Relaxed structures: Pnnm Pd2B(010) on Im-3m W(100)

2 cells of Pd2B(010) on 3 of W(100), with [001] along [001]; the film is strained by +0.8% and +0.7% in the plane and −0.9% along its normal. The learned potential PET-MAD placed the film on the substrate, for up to three pairs of terminations. DFT then relaxed up to 6 Å on each side of the interface, with the rest of the substrate held and the rest of the film rigid, and the same atoms of each slab alone.

The interface (10 B, 20 Pd and 24 W atoms), relaxed in r2SCAN+rVV10:
54
Lattice="3.1589 0 0 0 9.4765 0 0 0 38.4" pbc="T T F"
W 1.586 1.579 7.29
W 1.586 4.738 7.29
W 1.586 7.897 7.29
W 0.002 0.001 8.685
W 0.002 3.159 8.685
W 0.002 6.318 8.685
W 1.58 1.579 10.335
W 1.58 4.738 10.335
W 1.58 7.897 10.335
W 0 0 11.879
W 0 3.159 11.879
W 0 6.318 11.879
W 1.579 1.597 13.457
W 1.579 4.74 13.494
W 1.579 7.883 13.461
W 0 9.469 14.972
W 0 3.188 15.074
W 0 6.291 15.062
W 1.579 1.591 16.559
W 1.579 7.901 16.587
W 1.579 4.727 16.744
W 3.158 0.03 18.008
W 0 6.44 18.147
W 3.158 2.839 18.301
Pd 1.579 4.697 19.58
B 3.158 1.199 19.964
Pd 1.579 9.157 20.084
B 3.158 5.844 20.411
Pd 1.579 2.275 20.937
Pd 1.579 6.855 21.299
Pd 3.158 4.529 22.087
Pd 3.158 9.44 22.302
B 1.579 3.379 22.855
B 1.579 8.216 22.942
Pd 3.158 2.286 23.691
Pd 3.158 7.011 23.706
Pd 1.578 4.648 24.61
Pd 1.578 9.356 24.715
B 3.158 1.05 25.435
B 3.158 5.788 25.435
Pd 1.58 2.214 26.221
Pd 1.58 6.952 26.221
Pd 3.158 4.577 27.182
Pd 3.158 9.315 27.182
B 1.577 3.425 27.979
B 1.577 8.163 27.979
Pd 3.158 2.232 28.705
Pd 3.158 6.971 28.705
Pd 1.578 4.593 29.761
Pd 1.578 9.331 29.761
B 3.158 1.034 30.512
B 3.158 5.772 30.512
Pd 1.578 2.196 31.118
Pd 1.578 6.934 31.118

The strained slab of Pnnm Pd2B(010) alone (10 B and 20 Pd atoms), relaxed in r2SCAN+rVV10:
30
Lattice="3.1589 0 0 0 9.4765 0 0 0 25.6" pbc="T T F"
Pd 1.578 4.653 7.174
Pd 1.578 9.391 7.175
B 3.158 1.115 7.734
B 3.158 5.854 7.734
Pd 1.578 2.268 8.504
Pd 1.578 7.006 8.505
Pd 3.158 4.634 9.522
Pd 3.158 9.372 9.523
B 1.579 3.461 10.277
B 1.578 8.199 10.277
Pd 3.158 2.299 11.052
Pd 3.158 7.038 11.052
Pd 1.578 4.668 12.014
Pd 1.578 9.406 12.014
B 3.158 1.077 12.79
B 3.158 5.815 12.79
Pd 1.58 2.24 13.576
Pd 1.58 6.979 13.576
Pd 3.158 4.603 14.537
Pd 3.158 9.342 14.537
B 1.577 3.452 15.335
B 1.577 8.19 15.335
Pd 3.158 2.259 16.06
Pd 3.158 6.998 16.06
Pd 1.578 4.62 17.116
Pd 1.578 9.358 17.116
B 3.158 1.06 17.867
B 3.158 5.799 17.867
Pd 1.578 2.222 18.473
Pd 1.578 6.961 18.473
